Relaxed crystal structures

Ba2La2MnW2O12 (R-3m), relaxed in r2SCAN+U:
{"group": "R-3m", "cell": {"a": 5.72, "c": 27.397}, "sites": [["Ba", "6c", 0, 0, 0.1335], ["La", "6c", 0, 0, 0.2942], ["Mn", "3a", 0, 0, 0], ["W", "6c", 0, 0, 0.4202], ["O", "18h", 0.1517, 0.8483, 0.6277], ["O", "18h", 0.1656, 0.8344, 0.4513]]}

Ba2MnWO6 (Fm-3m), relaxed in PBE+U:
{"group": "Fm-3m", "cell": {"a": 8.301}, "sites": [["Ba", "8c", 0.25, 0.25, 0.25], ["Mn", "4a", 0, 0, 0], ["W", "4b", 0.5, 0.5, 0.5], ["O", "24e", 0.2662, 0, 0]]}

Ba3Gd2WO9 (P-3m1), relaxed in r2SCAN+U:
{"group": "P-3m1", "cell": {"a": 6.103, "c": 7.431}, "sites": [["W", "1a", 0, 0, 0], ["Gd", "2d", "1/3", "2/3", 0.3252], ["Ba", "1b", 0, 0, 0.5], ["Ba", "2d", "1/3", "2/3", 0.8117], ["O", "3f", 0.5, 0, 0.5], ["O", "6i", 0.1493, 0.8507, 0.1488]]}

NaGdW2O8 (I-4), relaxed in r2SCAN+U:
{"group": "I-4", "cell": {"a": 5.24, "c": 11.279}, "sites": [["W", "2a", 0, 0, 0], ["W", "2c", 0, 0.5, 0.25], ["Gd", "2b", 0, 0, 0.5], ["Na", "2d", 0, 0.5, 0.75], ["O", "8g", 0.2407, 0.1623, 0.0837], ["O", "8g", 0.76, 0.3507, 0.1608]]}

GdAlWO6 (P312), relaxed in r2SCAN+U:
{"group": "P312", "cell": {"a": 5.028, "c": 4.944}, "sites": [["Gd", "1a", 0, 0, 0], ["Al", "1d", "1/3", "2/3", 0.5], ["W", "1f", "2/3", "1/3", 0.5], ["O", "6l", 0.3684, 0.9977, 0.2869]]}

GdAlWO6 (Pc), relaxed in r2SCAN+U:
{"group": "Pn", "cell": {"a": 5.238, "b": 5.357, "c": 7.469, "beta": 90.02}, "sites": [["Gd", "2a", 0.992, 0.8048, 0.25], ["Al", "2a", 0.4992, 0.7449, -0.0008], ["W", "2a", 0.0017, 0.2661, 0.0001], ["O", "2a", 0.0601, 0.2408, 0.2493], ["O", "2a", 0.9248, 0.2643, 0.7471], ["O", "2a", 0.7253, 0.0303, 0.0271], ["O", "2a", 0.295, 0.4626, 0.9575], ["O", "2a", 0.7932, 0.5463, 0.0379], ["O", "2a", 0.2273, 0.9769, 0.9676]]}

Gd6WO12 (R-3), relaxed in r2SCAN+U:
{"group": "R-3", "cell": {"a": 9.901, "c": 9.467}, "sites": [["W", "3a", 0, 0, 0], ["Gd", "18f", 0.1217, 0.4112, 0.0217], ["O", "18f", 0.1807, 0.0381, 0.1106], ["O", "18f", 0.1432, 0.4427, 0.2656]]}

Gd2Ge2WSiO12 (P312), relaxed in r2SCAN+U:
{"group": "P312", "cell": {"a": 4.947, "c": 10}, "sites": [["Gd", "2g", 0, 0, 0.2291], ["Ge", "1c", "1/3", "2/3", 0], ["Ge", "1e", "2/3", "1/3", 0], ["Si", "1d", "1/3", "2/3", 0.5], ["W", "1f", "2/3", "1/3", 0.5], ["O", "6l", 0.6278, 0.0002, 0.1061], ["O", "6l", 0.3665, 0.981, 0.3987]]}

Gd2Ge2WSiO12 (C2), relaxed in r2SCAN+U:
{"group": "I2", "cell": {"a": 4.931, "b": 8.587, "c": 9.923, "beta": 90.29}, "sites": [["Gd", "4c", 0.0135, 0, 0.2467], ["W", "2a", 0, 0.3329, 0], ["Ge", "2a", 0, 0.6818, 0], ["Si", "2b", 0.5, 0.1531, 0], ["Ge", "2b", 0.5, 0.8342, 0], ["O", "4c", 0.3648, 0.0065, 0.0996], ["O", "4c", 0.7999, 0.1791, 0.1027], ["O", "4c", 0.812, 0.8181, 0.1093], ["O", "4c", 0.8853, 0.4973, 0.1116], ["O", "4c", 0.3134, 0.684, 0.1035], ["O", "4c", 0.3292, 0.3021, 0.1015]]}

Gd2YAl3WO12 (P1), relaxed in r2SCAN+U:
{"group": "P1", "cell": {"a": 5.257, "b": 5.271, "c": 7.534, "alpha": 89.8, "beta": 89.33, "gamma": 90.04}, "sites": [["Gd", "1a", 0.992, 0.797, 0.255], ["Gd", "1a", 0.4827, 0.289, 0.6857], ["Y", "1a", -0.0281, 0.793, 0.7087], ["Al", "1a", 0.4784, 0.7975, -0.0157], ["Al", "1a", -0.0167, 0.2974, 0.4748], ["W", "1a", -0.0231, 0.2988, -0.0095], ["Al", "1a", 0.4839, 0.7967, 0.4631], ["O", "1a", 0.0421, 0.3154, 0.2296], ["O", "1a", 0.5446, 0.8297, 0.7371], ["O", "1a", 0.9203, 0.2896, 0.7303], ["O", "1a", 0.4166, 0.7834, 0.2233], ["O", "1a", 0.6909, 0.1006, 0.012], ["O", "1a", 0.2274, 1.0436, 0.511], ["O", "1a", 0.271, 0.507, 0.9209], ["O", "1a", 0.7388, 0.5506, 0.474], ["O", "1a", 0.7953, 0.616, -0.0034], ["O", "1a", 0.221, 0.5584, 0.5179], ["O", "1a", 0.1776, 0.9988, 0.9539], ["O", "1a", 0.7527, 0.0328, 0.4566]]}

Gd2Ge2WSiO12 (C2), relaxed in PBE+U:
{"group": "I2", "cell": {"a": 4.982, "b": 8.684, "c": 10.002, "beta": 90.29}, "sites": [["Gd", "4c", 0.0125, 0, 0.2462], ["W", "2a", 0, 0.3327, 0], ["Ge", "2a", 0, 0.6813, 0], ["Si", "2b", 0.5, 0.1535, 0], ["Ge", "2b", 0.5, 0.8345, 0], ["O", "4c", 0.3644, 0.0074, 0.1002], ["O", "4c", 0.8008, 0.1787, 0.1026], ["O", "4c", 0.8127, 0.8184, 0.1101], ["O", "4c", 0.8831, 0.4958, 0.1117], ["O", "4c", 0.3138, 0.6833, 0.1044], ["O", "4c", 0.3289, 0.3027, 0.1016]]}
